Relaxed point defects in ZrFeAl (Imma)

Each is one defect in a periodic cell, named by the atoms that it adds and removes. Nearby atoms may have rearranged, and its site needn't be the most stable one. Unless it was free, the lattice is the bulk crystal's, which may come from another functional.

One Zr vacancy (Al16Fe16Zr15, net moment 24.8 μB), relaxed in r2SCAN:
47
Lattice="0 -10.268 0 -5.241 5.134 7.2162 -5.241 -5.134 -7.2162" pbc="T T T"
Zr -5.241 -8.985 -6.278
Al -6.553 -11.539 -5.399
Al -3.929 -11.539 -5.399
Al -6.553 -6.431 -5.399
Al -3.929 -6.431 -5.399
Fe -5.241 -12.763 -3.558
Fe -5.241 -10.253 -3.614
Fe -5.241 -7.716 -3.614
Fe -5.241 -5.207 -3.558
Zr -7.886 -11.56 -2.671
Zr -2.596 -11.56 -2.671
Zr -7.886 -6.409 -2.671
Zr -2.596 -6.409 -2.671
Al -9.152 -8.985 -1.796
Al -6.544 -8.985 -1.817
Al -3.938 -8.985 -1.817
Al -1.33 -8.985 -1.796
Al -6.553 -3.851 -1.809
Al -3.929 -3.851 -1.809
Zr -5.241 -6.411 -0.936
Zr -5.241 -1.29 -0.936
Fe -7.805 -7.686 -0.019
Fe -2.677 -7.686 -0.019
Fe -7.864 -5.139 0.004
Fe -2.618 -5.139 0.004
Fe -7.864 -2.562 0.004
Fe -2.618 -2.562 0.004
Fe -7.805 -0.015 -0.019
Fe -2.677 -0.015 -0.019
Zr -5.241 -3.851 0.949
Zr -5.241 -8.985 0.961
Al -6.552 -6.415 1.818
Al -3.93 -6.415 1.818
Al -6.552 -1.286 1.818
Al -3.93 -1.286 1.818
Zr -7.987 1.284 2.58
Zr -2.495 1.284 2.58
Zr -7.871 -3.851 2.677
Zr -2.611 -3.851 2.677
Fe -5.241 -5.136 3.631
Fe -5.241 -2.565 3.631
Fe -5.241 -0.011 3.627
Fe -5.241 2.578 3.627
Al -6.55 1.284 5.411
Al -3.932 1.284 5.411
Zr -5.241 -1.38 6.359
Zr -5.241 3.947 6.359

One Fe vacancy (Al16Fe15Zr16, net moment 20.8 μB), relaxed in r2SCAN:
47
Lattice="0 -10.268 0 -5.241 5.134 7.2162 -5.241 -5.134 -7.2162" pbc="T T T"
Zr -5.241 -14.079 -6.308
Zr -5.241 -8.974 -6.273
Al -6.554 -6.412 -5.395
Al -3.928 -6.412 -5.395
Fe -5.241 -12.788 -3.578
Fe -5.241 -10.268 -3.608
Fe -5.241 -7.749 -3.638
Zr -7.865 -11.564 -2.673
Zr -2.617 -11.564 -2.673
Zr -7.912 -6.433 -2.66
Zr -2.57 -6.433 -2.66
Al -6.556 -8.992 -1.804
Al -3.926 -8.992 -1.804
Al -6.554 -3.856 -1.821
Al -3.928 -3.856 -1.821
Al -9.173 -3.848 -1.8
Al -1.309 -3.848 -1.8
Zr -5.241 -6.457 -0.908
Zr -5.241 -1.294 -0.944
Fe -7.861 -7.701 0
Fe -2.62 -7.701 0
Fe -7.848 -5.13 -0.01
Fe -2.634 -5.13 -0.01
Fe -7.861 -2.567 0
Fe -2.62 -2.567 0
Fe -7.875 -0.004 0.01
Fe -2.607 -0.004 0.01
Zr -5.241 -8.987 0.929
Zr -5.241 -3.855 0.912
Al -9.167 -6.41 1.804
Al -6.548 -6.413 1.801
Al -3.934 -6.413 1.801
Al -1.315 -6.41 1.804
Al -6.55 -1.286 1.8
Al -3.932 -1.286 1.8
Zr -7.858 -3.838 2.673
Zr -2.624 -3.838 2.673
Zr -7.811 1.299 2.66
Zr -2.671 1.299 2.66
Fe -5.241 -7.691 3.615
Fe -5.241 -5.134 3.608
Fe -5.241 -2.577 3.601
Fe -5.241 0 3.608
Al -6.548 -3.855 5.415
Al -3.934 -3.855 5.415
Zr -5.241 -1.281 6.287
Zr -5.241 3.855 6.304

One Al vacancy (Al15Fe16Zr16, net moment 22.9 μB), relaxed in r2SCAN:
47
Lattice="0 -10.268 0 -5.241 5.134 7.2162 -5.241 -5.134 -7.2162" pbc="T T T"
Zr -5.241 -14.119 -6.271
Zr -5.232 -8.985 -6.282
Al -3.93 -11.555 -5.408
Al -3.93 -6.414 -5.408
Fe -5.24 -10.269 -3.604
Fe -5.24 -7.7 -3.604
Fe -5.205 -5.131 -3.571
Fe -5.205 -2.57 -3.571
Zr -7.86 -11.554 -2.674
Zr -2.623 -11.551 -2.681
Zr -7.86 -6.415 -2.674
Zr -2.623 -6.418 -2.681
Al -6.551 -8.985 -1.805
Al -3.931 -8.985 -1.804
Al -1.31 -8.985 -1.803
Al -6.502 -3.851 -1.797
Al -1.359 -3.851 -1.811
Zr -5.238 -6.418 -0.927
Zr -5.238 -1.283 -0.927
Fe -2.621 -10.269 -0.004
Fe -7.867 -7.7 0.001
Fe -2.621 -7.7 -0.004
Fe -7.857 -5.133 -0.001
Fe -2.656 -5.131 -0.037
Fe -7.857 -2.568 -0.001
Fe -2.656 -2.57 -0.037
Fe -7.867 -0.001 0.001
Zr -5.241 -8.985 0.931
Zr -5.254 -3.851 0.953
Al -6.551 -6.418 1.804
Al -3.932 -6.414 1.8
Al -1.31 -6.418 1.804
Al -6.551 -1.284 1.804
Al -3.932 -1.287 1.8
Al -1.31 -1.284 1.804
Zr -7.861 -3.851 2.677
Zr -2.62 -3.851 2.662
Zr -7.848 1.284 2.655
Zr -2.63 1.284 2.674
Fe -5.236 -5.135 3.607
Fe -5.236 -2.566 3.607
Fe -5.245 0.001 3.61
Fe -5.245 2.566 3.61
Al -3.931 -3.851 5.412
Al -3.931 1.284 5.412
Zr -5.242 -1.281 6.282
Zr -5.242 3.848 6.282
